Relaxed structures: P63/mcm Zr5Al3C(10-10) on Pm-3m HoRh(110)

1 cell of Zr5Al3C(10-10) on 3 of HoRh(110), with [0001] along [1-11]; the film is strained by +4.0% and −0.4% in the plane and −1.3% along its normal. The learned potential PET-MAD placed the film on the substrate, for up to three pairs of terminations. DFT then relaxed up to 6 Å on each side of the interface, with the rest of the substrate held and the rest of the film rigid, and the same atoms of each slab alone.

The interface (12 Al, 4 C, 15 Ho, 15 Rh and 20 Zr atoms), relaxed in r2SCAN+rVV10:
66
Lattice="3.3742 4.7719 0 -6.7485 4.7719 0 0 0 38.4" pbc="T T F"
Ho -6.747 4.771 6.957
Ho -3.373 4.771 6.957
Ho 0.002 4.771 6.957
Rh -1.685 2.378 7.224
Rh -5.059 7.15 7.224
Rh -1.685 7.15 7.224
Ho -3.372 2.384 9.447
Ho 0.003 2.384 9.447
Rh -5.061 4.769 9.362
Rh -1.687 4.769 9.362
Rh 1.688 4.769 9.362
Ho -3.372 7.155 9.447
Ho 0 0 11.862
Rh -1.687 2.386 11.862
Rh 1.687 2.386 11.862
Ho -3.374 4.772 11.862
Ho 0 4.772 11.862
Rh -1.687 7.158 11.862
Ho -3.365 2.379 14.248
Ho -0.013 2.392 14.248
Rh -5.063 4.772 14.233
Ho -3.376 7.157 14.18
Rh -1.671 4.782 14.259
Rh 1.668 4.761 14.259
Ho -0.043 0.043 16.595
Ho -3.337 4.727 16.596
Rh -4.967 7.106 16.574
Rh -1.788 7.208 16.574
Ho -0.003 4.771 16.677
Rh -1.692 2.385 16.943
Al 0.347 2.477 18.599
Al -0.357 7.064 18.6
Zr -3.379 7.157 18.918
Zr -5.066 4.77 19.384
Zr -1.603 4.141 19.898
Zr 1.592 5.398 19.898
C -1.693 2.384 21.424
Zr 0.646 2.494 21.451
C -0.005 4.77 21.463
Al -3.448 5.68 21.489
Zr -0.657 7.045 21.451
Al -3.311 8.631 21.49
Zr -1.586 4.111 23.044
Zr 1.575 5.429 23.044
Zr -5.067 4.772 23.732
Zr -3.378 7.154 23.921
Al 0.476 2.554 24.33
Al -0.49 6.986 24.329
Al 2.886 4.601 25.695
Al -2.898 4.934 25.691
Zr -0.006 4.771 26.102
Zr -1.692 2.383 26.291
Zr -4.962 6.495 26.959
Zr -1.795 7.815 26.959
Al -0.1 3.255 28.536
C -5.069 4.771 28.529
Al 0.089 6.286 28.533
C -3.378 7.157 28.54
Zr 2.71 4.655 28.56
Zr -2.722 4.884 28.556
Zr -4.97 6.505 30.083
Zr -1.779 7.81 30.084
Zr -1.693 2.381 30.696
Zr -0.007 4.782 30.959
Al 2.881 4.608 31.402
Al -2.889 4.927 31.402

The strained slab of P63/mcm Zr5Al3C(10-10) alone (12 Al, 4 C and 20 Zr atoms), relaxed in r2SCAN+rVV10:
36
Lattice="3.3742 4.7719 0 -6.7485 4.7719 0 0 0 25.92" pbc="T T F"
Al 0.48 2.516 6.544
Al -0.534 6.971 6.544
Zr -3.4 7.166 6.943
Zr -5.061 4.756 7.239
Zr -1.598 4.108 7.864
Zr 1.579 5.422 7.865
C -1.699 2.38 9.402
Zr 0.63 2.481 9.412
C -0.011 4.765 9.402
Al -3.476 5.636 9.42
Zr -0.65 7.054 9.413
Al -3.29 8.676 9.423
Zr -1.587 4.112 11.006
Zr 1.565 5.424 11.008
Zr -5.071 4.769 11.682
Zr -3.382 7.152 11.871
Al 0.472 2.551 12.28
Al -0.494 6.983 12.28
Al 2.882 4.598 13.646
Al -2.902 4.931 13.641
Zr -0.01 4.769 14.053
Zr -1.696 2.38 14.242
Zr -4.966 6.492 14.909
Zr -1.799 7.812 14.91
Al -0.104 3.252 16.486
Zr 2.706 4.652 16.51
C -5.072 4.768 16.48
Zr -2.726 4.881 16.506
Al 0.085 6.283 16.483
C -3.382 7.155 16.491
Zr -4.974 6.502 18.033
Zr -1.783 7.808 18.035
Zr -1.697 2.378 18.646
Zr -0.011 4.779 18.91
Al 2.878 4.606 19.352
Al -2.893 4.924 19.352
